Relaxed structures: Fm-3m KBr(100) on R3m GeTe(11-20)

6 cells of KBr(100) on 5 of GeTe(11-20), with [03-1] along [0001]; the film is strained by +5.0% and −3.9% in the plane and +0.3% along its normal. The learned potential PET-MAD placed the film on the substrate, for up to three pairs of terminations. DFT then relaxed up to 6 Å on each side of the interface, with the rest of the substrate held and the rest of the film rigid, and the same atoms of each slab alone.

The interface (36 Br, 55 Ge, 36 K and 55 Te atoms), relaxed in r2SCAN+rVV10:
182
Lattice="-8.92 -6.0019 0 3.7575 -12.0039 0 0 0 53.76" pbc="T T F"
Te -5.377 -15.245 6.52
Te -5.096 -9.243 6.52
Te -0.777 -9.243 6.52
Te -4.815 -3.241 6.52
Te -0.496 -3.241 6.52
Ge -5.181 -11.936 6.789
Ge -0.862 -11.936 6.789
Ge 3.458 -11.936 6.789
Ge -4.9 -5.934 6.789
Ge -0.581 -5.934 6.789
Ge -3.083 -15.069 8.4
Ge -7.121 -9.067 8.4
Ge -2.802 -9.067 8.4
Ge 1.518 -9.067 8.4
Ge -2.521 -3.065 8.4
Te -3.079 -12.223 8.593
Te 1.241 -12.223 8.593
Te -7.117 -6.221 8.593
Te -2.798 -6.221 8.593
Te 1.522 -6.221 8.593
Te -5.34 -15.211 10.786
Te -1.021 -15.211 10.786
Te -5.059 -9.209 10.786
Te -0.74 -9.209 10.786
Te -0.459 -3.207 10.786
Ge -4.968 -11.926 10.865
Ge -0.649 -11.926 10.865
Ge 3.671 -11.926 10.865
Ge -4.687 -5.924 10.865
Ge -0.368 -5.924 10.865
Ge -2.881 -15.018 12.85
Te -3.029 -12.211 12.85
Te 1.29 -12.211 12.85
Ge -6.92 -9.016 12.85
Ge -2.6 -9.016 12.85
Ge 1.719 -9.016 12.85
Te -7.068 -6.209 12.85
Te -2.748 -6.209 12.85
Te 1.571 -6.209 12.85
Ge -2.319 -3.014 12.85
Te -5.33 -15.212 14.938
Ge -4.9 -12.017 14.938
Ge -0.581 -12.017 14.938
Te -5.049 -9.21 14.938
Te -0.729 -9.21 14.938
Ge -4.619 -6.015 14.938
Ge -0.3 -6.015 14.938
Te -4.768 -3.208 14.938
Te -0.448 -3.208 14.938
Ge -0.019 -0.013 14.938
Ge -2.881 -15.018 17.026
Te -3.029 -12.211 17.026
Te 1.29 -12.211 17.026
Ge -6.92 -9.016 17.026
Ge -2.6 -9.016 17.026
Ge 1.719 -9.016 17.026
Te -7.068 -6.209 17.026
Te -2.748 -6.209 17.026
Te 1.571 -6.209 17.026
Ge -2.319 -3.014 17.026
Te -5.33 -15.212 19.115
Ge -4.9 -12.017 19.115
Ge -0.581 -12.017 19.115
Te -5.049 -9.21 19.115
Te -0.729 -9.21 19.115
Ge -4.619 -6.015 19.115
Ge -0.3 -6.015 19.115
Te -4.768 -3.208 19.115
Te -0.448 -3.208 19.115
Ge -0.019 -0.013 19.115
Ge -2.881 -15.018 21.203
Te -3.029 -12.211 21.203
Te 1.29 -12.211 21.203
Ge -6.92 -9.016 21.203
Ge -2.6 -9.016 21.203
Ge 1.719 -9.016 21.203
Te -7.068 -6.209 21.203
Te -2.748 -6.209 21.203
Te 1.571 -6.209 21.203
Ge -2.319 -3.014 21.203
Ge -4.983 -11.939 23.175
Ge -0.671 -11.935 23.167
Ge 3.667 -11.933 23.172
Ge -4.699 -5.949 23.202
Ge -0.376 -5.936 23.187
Te -5.349 -15.225 23.261
Te -1.046 -15.226 23.291
Te -5.073 -9.223 23.284
Te -0.752 -9.227 23.266
Te -0.48 -3.225 23.299
Te -3.069 -12.229 25.423
Ge -3.078 -15.097 25.536
Te 1.185 -12.237 25.455
Te -7.128 -6.23 25.455
Te -2.862 -6.223 25.451
Te 1.522 -6.231 25.471
Ge -7.096 -9.092 25.579
Ge -2.834 -9.082 25.564
Ge 1.497 -9.102 25.566
Ge -2.53 -3.103 25.589
Ge -5.154 -11.97 27.22
Ge -0.877 -11.886 27.286
Ge 3.396 -11.949 27.267
Ge -4.934 -5.907 27.277
Ge -0.575 -5.934 27.338
Te -1.117 -15.242 27.433
Te -5.07 -9.292 27.45
Te -0.782 -9.217 27.418
Te -0.493 -3.255 27.448
Te -5.455 -15.291 27.464
Br 0.123 -6.328 30.497
Br 1.916 -12.357 30.591
K 1.07 -9.346 30.747
K -3.304 -7.544 30.721
K -1.316 -13.499 30.818
Br -2.295 -10.51 30.84
K -7.423 -5.304 30.834
K -5.551 -11.307 30.872
Br -6.629 -8.33 30.925
Br -4.074 -4.521 30.923
Br -4.549 -14.292 30.978
K -0.914 -3.355 30.952
K 1.939 -12.391 34.035
Br 0.998 -9.39 34.037
Br -3.195 -7.437 34.042
K 0.046 -6.402 34.032
Br -1.295 -13.429 34.094
Br -5.618 -11.393 34.109
K -2.284 -10.444 34.094
K -6.506 -8.378 34.136
Br -7.484 -5.39 34.094
K -4.18 -4.448 34.139
Br -0.891 -3.401 34.138
K -4.621 -14.379 34.155
Br -4.639 -14.414 37.365
K -1.353 -13.414 37.365
Br 1.934 -12.413 37.365
K -5.579 -11.413 37.365
Br -2.292 -10.413 37.365
K 0.994 -9.412 37.365
Br -6.518 -8.412 37.365
K -3.232 -7.412 37.365
Br 0.055 -6.412 37.365
K -7.458 -5.411 37.365
Br -4.171 -4.411 37.365
K -0.885 -3.41 37.365
K -4.639 -14.414 40.646
Br -1.353 -13.414 40.646
K 1.934 -12.413 40.646
Br -5.579 -11.413 40.646
K -2.292 -10.413 40.646
Br 0.994 -9.412 40.646
K -6.518 -8.412 40.646
Br -3.232 -7.412 40.646
K 0.055 -6.412 40.646
Br -7.458 -5.411 40.646
K -4.171 -4.411 40.646
Br -0.885 -3.41 40.646
Br -4.648 -14.415 43.923
K -1.34 -13.405 43.932
Br 1.925 -12.414 43.923
K -5.566 -11.405 43.932
Br -2.301 -10.414 43.923
K 1.007 -9.404 43.932
Br -6.527 -8.413 43.923
K -3.219 -7.403 43.932
Br 0.046 -6.413 43.923
K -7.445 -5.403 43.932
Br -4.18 -4.412 43.923
K -0.872 -3.402 43.932
K -4.639 -14.414 47.19
Br -1.354 -13.414 47.208
K 1.934 -12.413 47.19
Br -5.58 -11.414 47.208
K -2.292 -10.412 47.19
Br 0.993 -9.413 47.208
K -6.518 -8.412 47.19
Br -3.233 -7.412 47.208
K 0.055 -6.411 47.19
Br -7.459 -5.412 47.208
K -4.171 -4.41 47.19
Br -0.886 -3.411 47.208

The strained slab of Fm-3m KBr(100) alone (36 Br and 36 K atoms), relaxed in r2SCAN+rVV10:
72
Lattice="-8.92 -6.0019 0 3.7575 -12.0039 0 0 0 30.24" pbc="T T F"
Br -4.649 -14.416 6.918
Br 1.926 -12.418 6.922
K -5.584 -11.418 6.946
Br -2.304 -10.418 6.918
K 0.99 -9.419 6.949
Br -6.53 -8.416 6.924
K -3.239 -7.418 6.95
Br 0.05 -6.415 6.921
Br -4.175 -4.415 6.917
K -0.894 -3.417 6.945
K -1.362 -13.423 6.953
K -7.457 -5.412 6.955
K -4.64 -14.421 10.2
Br -1.362 -13.421 10.209
K 1.944 -12.416 10.192
Br -5.583 -11.418 10.208
K -2.294 -10.418 10.196
Br 0.986 -9.421 10.208
K -6.508 -8.416 10.196
Br -3.234 -7.416 10.208
K 0.057 -6.413 10.196
Br -7.449 -5.413 10.213
K -4.154 -4.41 10.195
Br -0.895 -3.416 10.208
Br -4.645 -14.426 13.48
K -1.359 -13.425 13.48
Br 1.928 -12.425 13.48
K -5.585 -11.425 13.48
Br -2.298 -10.424 13.48
K 0.988 -9.424 13.48
Br -6.524 -8.424 13.48
K -3.237 -7.423 13.48
Br 0.049 -6.423 13.48
K -7.463 -5.423 13.48
Br -4.177 -4.422 13.48
K -0.89 -3.422 13.48
K -4.645 -14.426 16.762
Br -1.359 -13.425 16.762
K 1.928 -12.425 16.762
Br -5.585 -11.425 16.762
K -2.298 -10.424 16.762
Br 0.988 -9.424 16.762
K -6.524 -8.424 16.762
Br -3.237 -7.423 16.762
K 0.049 -6.423 16.762
Br -7.463 -5.423 16.762
K -4.177 -4.422 16.762
Br -0.89 -3.422 16.762
Br -4.654 -14.427 20.038
K -1.346 -13.417 20.048
Br 1.919 -12.426 20.038
K -5.572 -11.416 20.048
Br -2.307 -10.425 20.038
K 1.001 -9.416 20.048
Br -6.533 -8.425 20.038
K -3.225 -7.415 20.048
Br 0.04 -6.424 20.038
K -7.451 -5.414 20.048
Br -4.186 -4.423 20.038
K -0.878 -3.414 20.048
K -4.645 -14.425 23.306
Br -1.36 -13.426 23.324
K 1.928 -12.425 23.306
Br -5.586 -11.425 23.324
K -2.298 -10.424 23.306
Br 0.987 -9.425 23.324
K -6.524 -8.423 23.306
Br -3.239 -7.424 23.324
K 0.049 -6.423 23.306
Br -7.464 -5.423 23.324
K -4.176 -4.422 23.306
Br -0.891 -3.422 23.324
